Relaxed structures: Fd-3m MgAl2O4(100) on P-4m2 Ga2AsP(001) [zincblende (100)]

1 cell of MgAl2O4(100) on 2 of Ga2AsP(001), with [01-1] along [110]; the film is strained by −2.9% and −2.9% in the plane and +3.2% along its normal. The learned potential PET-MAD placed the film on the substrate, for up to three pairs of terminations. DFT then relaxed up to 6 Å on each side of the interface, with the rest of the substrate held and the rest of the film rigid, and the same atoms of each slab alone.

The interface (18 Al, 8 As, 16 Ga, 9 Mg, 36 O and 8 P atoms), relaxed in r2SCAN+rVV10:
95
Lattice="3.9122 3.9122 0 -3.9122 3.9122 0 0 0 53.76" pbc="T T F"
Ga -1.956 3.915 6.647
As 0.32 3.918 6.76
As 3.59 3.916 6.766
Ga -0.001 1.961 8.289
Ga 0.001 5.872 8.292
P -1.954 1.963 9.665
P -1.957 5.862 9.666
Ga -1.956 3.912 10.996
Ga 1.956 3.912 10.996
As 0 0 12.435
As 0 3.912 12.435
Ga 0 1.956 13.874
Ga 0 5.868 13.874
P -1.956 1.956 15.216
P 1.956 1.956 15.216
Ga -1.956 3.912 16.558
Ga 1.956 3.912 16.558
As 0 0 17.997
As 0 3.912 17.997
Ga 0 1.956 19.436
Ga 0 5.868 19.436
P -1.956 1.956 20.777
P 1.956 1.956 20.777
Ga -1.965 3.907 22.126
Ga 1.956 3.916 22.096
As 0.018 3.892 23.533
As 3.885 3.912 23.55
Ga 0.053 1.952 24.992
Ga 0.024 5.846 24.951
P -1.927 2.174 26.288
P -1.935 5.692 26.377
Ga 2.017 3.947 27.087
O 3.712 3.764 27.916
Al 0.26 5.994 28.003
O 0.388 4.209 28.126
Mg -2.809 4.871 28.831
O 0.509 6.021 29.838
Al 0.406 4.058 29.973
O -1.526 4.003 30.132
O 2.191 4.268 30.105
O 0.275 2.191 30.157
Al -1.59 2.108 30.267
Mg -0.586 7.054 31.067
O 0.262 4.041 31.969
O -1.492 2.288 32.074
Al -1.577 4.154 32.139
Al 0.399 2.182 32.152
O -3.445 4.218 32.29
O -1.649 6.012 32.286
Mg 1.338 5.074 33.184
O 0.479 2.099 34.082
O -1.648 4.218 34.081
Al -3.519 4.136 34.228
Al -1.563 6.092 34.23
O 2.436 4.056 34.377
O 0.308 6.174 34.377
Mg -0.586 3.157 35.268
O -3.601 4.05 36.161
O -1.482 6.176 36.163
Al 2.348 4.135 36.309
Al 0.392 6.09 36.31
O -1.645 2.094 36.457
O 0.474 4.22 36.456
Mg -2.542 5.112 37.35
O 2.264 4.218 38.242
O 0.479 6.011 38.242
Al -1.563 2.18 38.39
Al 0.393 4.136 38.389
O 0.309 2.262 38.538
O -1.477 4.056 38.538
Mg -0.586 7.069 39.429
O -1.482 2.264 40.323
O 0.311 4.05 40.322
Al 0.392 2.178 40.47
Al -1.564 4.135 40.47
O -3.438 4.22 40.617
O -1.645 6.006 40.617
Mg 1.409 5.068 41.504
O 0.472 2.1 42.412
O -1.647 4.211 42.398
Al -3.522 4.16 42.534
Al -1.556 6.089 42.545
O 0.369 6.211 42.634
O 2.471 4.039 42.729
Mg -0.692 3.053 43.618
O -1.416 6.08 44.399
Al 0.473 6.063 44.447
O -3.575 3.987 44.709
O 0.378 4.237 44.732
Al 2.348 4 44.811
O -1.688 1.931 44.853
Mg -2.33 5.166 45.899
O 1.757 3.22 46.542
Al 0.18 3.838 46.48
O -1.267 4.238 47.138

The strained slab of Fd-3m MgAl2O4(100) alone (18 Al, 9 Mg and 36 O atoms), relaxed in r2SCAN+rVV10:
63
Lattice="3.9122 3.9122 0 -3.9122 3.9122 0 0 0 33.6" pbc="T T F"
O -3.425 3.82 7.006
O -0.509 4.7 7.605
Al 0.114 6.271 7.64
Mg -2.493 4.889 8.229
Al 0.252 4.124 9.33
O 2.093 4.254 9.29
O 0.489 6.096 9.403
O 0.244 2.22 9.453
Al -1.598 2.089 9.699
O -1.58 3.979 9.744
Mg 3.221 3.256 10.514
O 0.289 4.008 11.416
O -1.452 2.199 11.514
Al 0.415 2.175 11.603
Al -1.57 4.121 11.6
O -3.448 4.209 11.748
O -1.644 6.006 11.731
Mg 1.321 5.066 12.641
O 0.475 2.092 13.534
O -1.651 4.211 13.533
Al -3.522 4.129 13.68
Al -1.567 6.085 13.681
O 2.432 4.049 13.829
O 0.305 6.167 13.829
Mg -0.59 3.15 14.72
O -3.605 4.043 15.613
O -1.485 6.169 15.614
Al 2.345 4.128 15.761
Al 0.388 6.084 15.761
O -1.649 2.087 15.909
O 0.471 4.213 15.908
Mg -2.546 5.106 16.802
O 2.261 4.211 17.693
O 0.475 6.004 17.694
Al -1.566 2.173 17.841
Al 0.39 4.129 17.84
O 0.305 2.255 17.989
O -1.48 4.049 17.989
Mg -0.59 7.062 18.88
O -1.485 2.257 19.775
O 0.307 4.043 19.773
Al 0.389 2.171 19.922
Al -1.567 4.128 19.921
O -3.442 4.213 20.068
O -1.649 5.999 20.069
Mg 1.405 5.061 20.956
O -1.651 4.204 21.849
O 0.468 2.093 21.864
Al -3.526 4.154 21.986
Al -1.559 6.082 21.997
O 0.365 6.204 22.085
O 2.467 4.032 22.18
Mg -0.696 3.046 23.07
O -1.42 6.073 23.85
Al 0.47 6.056 23.898
O -3.578 3.98 24.161
O 0.374 4.23 24.184
O -1.691 1.925 24.305
Al 2.344 3.993 24.263
Mg -2.334 5.159 25.351
Al 0.177 3.831 25.932
O 1.753 3.213 25.994
O -1.271 4.231 26.59

The interface (18 Al, 8 As, 16 Ga, 9 Mg, 36 O and 8 P atoms), relaxed in r2SCAN+rVV10:
95
Lattice="3.9122 3.9122 0 -3.9122 3.9122 0 0 0 53.76" pbc="T T F"
Ga -0.003 5.868 6.621
P -1.734 1.958 6.735
P 1.727 1.96 6.737
Ga -1.958 3.914 8.164
Ga 1.952 3.914 8.166
As -0.003 0.003 9.626
As -0.002 3.91 9.628
Ga 0 1.956 11.051
Ga 0 5.868 11.051
P -1.956 1.956 12.392
P 1.956 1.956 12.392
Ga -1.956 3.912 13.734
Ga 1.956 3.912 13.734
As 0 0 15.173
As 0 3.912 15.173
Ga 0 1.956 16.612
Ga 0 5.868 16.612
P -1.956 1.956 17.954
P 1.956 1.956 17.954
Ga -1.956 3.912 19.295
Ga 1.956 3.912 19.295
As 0 0 20.734
As 0 3.912 20.734
Ga -0.002 1.958 22.147
Ga -0.003 5.864 22.179
P -1.932 1.947 23.496
P 1.927 1.936 23.499
Ga -1.921 3.894 24.848
Ga 1.993 3.895 24.816
As 0.058 4.241 26.258
As -0.005 7.589 26.322
Ga 0.043 2.008 27.059
O 1.714 1.797 27.943
Al -1.75 4.026 28.023
O -1.57 2.253 28.145
Mg -0.904 6.811 28.872
O -1.476 4.062 29.859
Al -1.569 2.099 29.993
O 0.212 2.314 30.142
O 2.204 4.148 30.185
O 0.405 5.958 30.152
Al 0.337 4.065 30.291
Mg -2.569 5.091 31.095
O -1.722 2.085 31.995
O 0.435 4.246 32.099
Al 2.326 4.138 32.177
Al 0.352 6.11 32.164
O -3.634 4.054 32.314
O -1.516 6.173 32.315
Mg -0.645 3.116 33.208
O 2.407 4.053 34.108
O 0.281 6.173 34.107
Al -3.547 4.135 34.256
Al -1.591 6.091 34.255
O 0.452 2.098 34.404
O -1.675 4.217 34.403
Mg 1.342 5.112 35.294
O -3.466 4.219 36.189
O -1.673 6.005 36.187
Al 0.365 2.178 36.336
Al -1.592 4.133 36.336
O -1.51 2.262 36.482
O 0.283 4.049 36.483
Mg -0.614 7.067 37.376
O 0.281 2.26 38.268
O -1.505 4.053 38.269
Al -1.591 2.179 38.415
Al 0.366 4.135 38.416
O 2.237 4.217 38.564
O 0.452 6.011 38.564
Mg -2.57 5.112 39.455
O -1.673 2.093 40.348
O 0.447 4.219 40.349
Al 2.321 4.133 40.496
Al 0.364 6.09 40.496
O -3.629 4.049 40.643
O -1.51 6.174 40.643
Mg -0.575 3.11 41.53
O 2.4 4.055 42.438
O 0.282 6.166 42.424
Al -3.54 4.132 42.571
Al -1.594 6.115 42.56
O -1.615 4.254 42.66
O 0.487 2.082 42.755
Mg 1.236 5.008 43.644
O -3.4 4.123 44.425
Al -1.51 4.105 44.473
O -1.646 5.942 44.735
Al 0.364 2.043 44.837
O -1.606 2.28 44.759
O 0.241 3.886 44.879
Mg -0.402 7.121 45.925
Al -1.803 1.881 46.506
O -0.227 1.262 46.568
O 0.661 6.193 47.164
